Relaxed structures: Pm-3m TmIn3(100) on P42/mnm CoGa3(100)

2 cells of TmIn3(100) on 1 of CoGa3(100), with [01-1] along [010]; the film is strained by −1.3% and −4.3% in the plane and +2.9% along its normal. The learned potential PET-MAD placed the film on the substrate, for up to three pairs of terminations. DFT then relaxed up to 6 Å on each side of the interface, with the rest of the substrate held and the rest of the film rigid, and the same atoms of each slab alone.

The interface (8 Co, 24 Ga, 18 In and 6 Tm atoms), relaxed in r2SCAN+rVV10:
56
Lattice="6.1609 0 0 0 6.3547 0 0 0 38.4" pbc="T T F"
Ga 0.929 1.575 6.571
Ga 0.928 4.783 6.571
Co 5.425 0.004 6.672
Ga 3.896 1.667 7.324
Ga 3.894 4.695 7.326
Co 2.094 3.179 7.782
Ga 6.078 3.181 8.67
Ga 6.082 0 8.761
Ga 2.181 1.614 9.602
Ga 2.185 4.742 9.602
Co 4.008 3.176 9.653
Co 0.966 0 10.83
Ga 5.197 1.536 10.824
Ga 5.197 4.819 10.821
Ga 3.08 0 11.766
Ga 3.08 3.177 11.766
Ga 0.92 1.54 12.719
Ga 0.933 4.822 12.739
Co 5.206 6.317 12.742
Ga 4.153 1.751 13.833
Co 2.132 3.188 13.895
Ga 4.041 4.675 13.966
Ga 6 0.031 14.946
Ga 0.029 3.147 14.951
Ga 2.214 1.318 15.417
Ga 2.119 4.642 15.822
Co 4.045 3.069 15.887
Co 0.966 0.068 16.961
Ga 5.233 4.876 17.067
Ga 5.486 1.791 17.403
Ga 2.64 2.218 17.718
Ga 2.97 5.817 17.984
In 0.984 4.201 19.085
Tm 1.053 0.997 19.815
Tm 4.142 3.896 19.77
In 4.18 0.837 20.015
In 5.735 5.551 22.044
In 2.577 2.48 22.14
In 2.564 5.564 22.083
In 5.727 2.495 22.161
In 4.132 0.846 24.336
Tm 1.05 0.817 24.435
Tm 4.151 4.042 24.434
In 1.071 4.005 24.485
In 2.599 2.424 26.741
In 5.68 2.424 26.741
In 2.599 5.601 26.741
In 5.68 5.601 26.741
Tm 1.057 0.833 29.065
Tm 4.137 4.01 29.065
In 4.138 0.834 29.205
In 1.057 4.011 29.205
In 2.6 2.422 31.625
In 5.679 2.423 31.633
In 2.599 5.601 31.633
In 5.68 5.599 31.625

The strained slab of Pm-3m TmIn3(100) alone (18 In and 6 Tm atoms), relaxed in r2SCAN+rVV10:
24
Lattice="6.1609 0 0 0 6.3547 0 0 0 25.6" pbc="T T F"
In 4.138 0.819 6.901
In 1.057 3.997 6.901
Tm 1.057 0.819 7.069
Tm 4.138 3.997 7.069
In 2.598 2.408 9.291
In 5.678 2.408 9.291
In 2.598 5.585 9.291
In 5.678 5.585 9.291
Tm 1.058 0.819 11.633
Tm 4.138 3.997 11.633
In 4.138 0.819 11.651
In 1.058 3.997 11.651
In 2.599 2.408 13.948
In 5.679 2.408 13.948
In 2.599 5.585 13.948
In 5.679 5.585 13.948
Tm 1.056 0.816 16.271
Tm 4.137 3.994 16.271
In 4.137 0.818 16.412
In 1.056 3.995 16.412
In 2.599 2.405 18.832
In 5.678 2.407 18.839
In 2.598 5.584 18.839
In 5.68 5.583 18.832

The interface (8 Co, 24 Ga, 18 In and 6 Tm atoms), relaxed in r2SCAN+rVV10:
56
Lattice="6.1609 0 0 0 6.3547 0 0 0 40.32" pbc="T T F"
Ga 3.028 3.172 7.238
Ga 3.258 0.029 7.415
Ga 0.927 1.476 8.391
Ga 0.918 4.862 8.384
Co 5.282 6.353 8.573
Ga 4.003 1.695 9.519
Ga 3.999 4.654 9.503
Co 2.089 3.175 9.653
Ga 6.128 3.181 10.563
Ga 6.136 6.352 10.639
Ga 2.131 1.645 11.515
Co 4.021 3.177 11.547
Ga 2.136 4.711 11.511
Co 0.956 0 12.72
Ga 5.228 1.55 12.742
Ga 5.228 4.804 12.742
Ga 3.08 0 13.676
Ga 3.08 3.177 13.676
Ga 0.96 1.558 14.619
Ga 0.96 4.797 14.618
Co 5.216 0.001 14.655
Ga 4.051 1.652 15.834
Co 2.172 3.178 15.818
Ga 4.05 4.705 15.834
Ga 0.126 0 16.739
Ga 0.076 3.179 16.807
Co 4.083 3.179 17.669
Ga 2.252 1.702 17.945
Ga 2.252 4.655 17.946
Co 0.944 0.001 18.827
Ga 5.265 1.601 18.97
Ga 5.265 4.758 18.971
In 2.993 0.003 20.486
Tm 3.22 3.18 20.736
Tm 6.049 0.003 21.245
In 0.09 3.18 21.253
In 1.611 1.57 23.336
In 1.611 4.791 23.336
In 4.545 1.606 23.404
In 4.545 4.756 23.404
In 6.124 3.181 25.621
Tm 6.147 0.004 25.703
Tm 3.032 3.181 25.747
In 3.065 0.004 25.763
In 1.506 1.592 28.026
In 4.586 1.592 28.026
In 1.506 4.77 28.026
In 4.586 4.77 28.026
Tm 6.124 0.001 30.35
Tm 3.044 3.178 30.35
In 3.044 0.002 30.49
In 6.125 3.18 30.49
In 1.506 1.59 32.91
In 4.586 1.591 32.918
In 1.505 4.769 32.918
In 4.587 4.767 32.91

The interface (8 Co, 24 Ga, 18 In and 6 Tm atoms), relaxed in r2SCAN+rVV10:
56
Lattice="6.1609 0 0 0 6.3547 0 0 0 40.32" pbc="T T F"
Ga 3.22 0.008 7.18
Ga 0.973 1.493 8.097
Ga 0.966 4.848 8.094
Co 5.306 6.353 8.226
Ga 3.977 1.74 9.082
Ga 3.974 4.611 9.076
Co 2.08 3.175 9.356
Ga 6.116 3.18 10.236
Ga 6.099 6.354 10.313
Ga 2.146 1.627 11.183
Co 4.02 3.177 11.203
Ga 2.151 4.729 11.178
Co 0.959 0 12.4
Ga 5.2 1.537 12.392
Ga 5.198 4.819 12.389
Ga 3.08 0 13.328
Ga 3.08 3.177 13.328
Ga 0.936 1.514 14.322
Ga 0.949 4.804 14.273
Co 5.201 6.343 14.303
Ga 4.074 1.671 15.462
Co 2.136 3.162 15.462
Ga 3.908 4.797 15.518
Ga 0.053 3.278 16.436
Ga 0.02 6.249 16.438
Co 4.06 3.215 17.257
Ga 2.102 1.546 17.354
Ga 2.252 4.674 17.819
Ga 5.328 1.607 18.466
Co 0.766 6.3 18.619
Ga 5.205 4.765 18.688
Ga 3.297 2.695 19.451
In 1.582 1.091 20.834
Tm 1.495 4.371 20.974
Tm 4.721 0.777 21.218
In 4.618 4.044 21.412
In 0.118 2.452 23.393
In 3.041 5.719 23.445
In 3.097 2.483 23.465
In 0.051 5.67 23.498
In 4.634 4.06 25.739
In 1.571 0.89 25.841
Tm 4.654 0.887 25.779
Tm 1.554 4.059 25.789
In 0.021 2.473 28.098
In 3.101 2.473 28.098
In 0.021 5.65 28.098
In 3.101 5.65 28.098
Tm 4.639 0.882 30.422
Tm 1.558 4.059 30.422
In 1.559 0.883 30.563
In 4.639 4.06 30.563
In 0.021 2.471 32.982
In 3.1 2.472 32.99
In 0.02 5.649 32.99
In 3.101 5.648 32.982
